Relaxed structures: P63/mmc Ti(0001) on P312 SrGeTeO6(0001)

6 cells of Ti(0001) on 2 of SrGeTeO6(0001), with [1-100] along [2-1-10]; the film is strained by −0.1% and −0.1% in the plane and +0.2% along its normal. The learned potential PET-MAD placed the film on the substrate, for up to three pairs of terminations. DFT then relaxed up to 6 Å on each side of the interface, with the rest of the substrate held and the rest of the film rigid, and the same atoms of each slab alone.

The interface (Ge8O48Sr8Te8Ti30), relaxed in r2SCAN+rVV10:
102
Lattice="-2.5336 4.3884 0 -7.6009 -4.3884 0 0 0 44.8" pbc="T T F"
Sr -10.077 -0.023 6.504
O -7.127 -0.027 7.629
O -6.67 -2.678 7.702
O -9.118 -1.751 7.659
O -4.068 -1.63 7.712
O -1.886 -0.025 7.733
O -4.064 1.725 7.672
Te -7.565 1.483 8.743
Ge -7.582 -1.424 8.795
Te -2.56 1.442 8.816
Ge -5.075 2.885 8.756
O -6.032 -1.638 9.84
O -8.235 0.005 9.846
O -8.542 -2.694 9.853
O -3.134 -0.051 9.874
O -5.984 1.631 9.858
O -3.509 2.743 9.878
Sr -7.599 -4.38 11.494
Sr -5.067 -0.01 11.492
O -6.648 -2.711 13.116
O -9.159 -1.664 13.116
O -4.092 -1.664 13.116
O -6.996 -0.013 13.116
O -1.929 -0.013 13.116
O -4.114 1.677 13.116
Te -5.067 -2.926 14.191
Ge -7.601 -1.463 14.191
Ge -2.534 -1.463 14.191
Te -2.534 1.463 14.191
O -8.554 -2.711 15.266
O -6.043 -1.664 15.266
O -8.206 -0.013 15.266
O -3.139 -0.013 15.266
O -6.02 1.677 15.266
O -3.509 2.724 15.266
Sr -5.067 0 16.89
Sr 0 0 16.89
O -6.648 -2.711 18.514
O -9.159 -1.664 18.514
O -4.092 -1.664 18.514
O -6.996 -0.013 18.514
O -1.929 -0.013 18.514
O -4.114 1.677 18.514
Te -5.067 -2.926 19.588
Ge -7.601 -1.463 19.588
Ge -2.534 -1.463 19.588
Te -2.534 1.463 19.588
O -8.554 -2.711 20.663
O -6.043 -1.664 20.663
O -8.206 -0.013 20.663
O -3.139 -0.013 20.663
O -6.02 1.677 20.663
O -3.509 2.724 20.663
Sr -2.522 4.35 22.243
Sr -5.125 0.096 22.342
O -3.955 -1.997 23.341
O -1.909 -0.123 23.819
O -1.596 2.671 23.884
Te -5.778 -2.636 24.406
O -4.137 1.366 24.376
O -6.589 -0.527 24.504
Ge -5.194 2.764 24.474
Te -1.915 1.307 25.194
O -7.636 -3.34 25.387
Ge -8.216 -0.671 25.366
O -3.134 -1.259 26.082
Sr -5.064 0.175 26.474
O -8.973 -0.383 28.328
O -6.354 -1.72 28.364
O -6.331 0.941 28.438
O -1.388 1.004 28.398
O -3.855 2.322 28.427
Ti -8.134 -1.883 29.141
Ti -8.089 1.104 29.084
Ti -3.092 3.877 29.254
Ti -2.995 0.962 29.516
Ti -5.494 2.37 29.466
Ti -5.599 -0.46 29.712
Ti -7.281 -3.297 31.69
Ti -4.683 -2.065 31.745
Ti -7.427 -0.469 31.713
Ti -2.203 -0.51 31.743
Ti -2.191 2.425 31.721
Ti -4.681 1.02 31.816
Ti -8.123 -1.949 34.042
Ti -5.59 -0.486 34.042
Ti -8.123 0.976 34.042
Ti -3.056 0.976 34.042
Ti -5.59 2.439 34.042
Ti -3.056 3.902 34.042
Ti -7.28 -3.416 36.401
Ti -4.746 -1.954 36.401
Ti -7.28 -0.491 36.401
Ti -2.213 -0.491 36.401
Ti -4.746 0.972 36.401
Ti -2.213 2.435 36.401
Ti -8.127 -1.955 38.575
Ti -5.593 -0.492 38.575
Ti -8.127 0.971 38.575
Ti -3.059 0.971 38.575
Ti -5.593 2.434 38.575
Ti -3.059 3.896 38.575

The strained slab of P63/mmc Ti(0001) alone (Ti30), relaxed in r2SCAN+rVV10:
30
Lattice="-2.5336 4.3884 0 -7.6009 -4.3884 0 0 0 22.4" pbc="T T F"
Ti -8.168 -2.032 6.697
Ti -5.634 -0.567 6.694
Ti -8.166 0.895 6.698
Ti -3.099 0.893 6.696
Ti -5.632 2.359 6.694
Ti -3.1 3.819 6.695
Ti -7.318 -3.501 8.847
Ti -4.784 -2.036 8.846
Ti -7.317 -0.576 8.848
Ti -2.251 -0.574 8.848
Ti -4.785 0.889 8.845
Ti -2.252 2.351 8.847
Ti -8.155 -2.047 11.201
Ti -5.622 -0.584 11.201
Ti -8.155 0.879 11.201
Ti -3.088 0.879 11.201
Ti -5.622 2.341 11.201
Ti -3.088 3.804 11.201
Ti -7.312 -3.514 13.56
Ti -4.778 -2.051 13.56
Ti -7.312 -0.589 13.56
Ti -2.245 -0.589 13.56
Ti -4.778 0.874 13.56
Ti -2.245 2.337 13.56
Ti -8.159 -2.053 15.734
Ti -5.625 -0.59 15.734
Ti -8.159 0.873 15.734
Ti -3.091 0.873 15.734
Ti -5.625 2.336 15.734
Ti -3.091 3.799 15.734
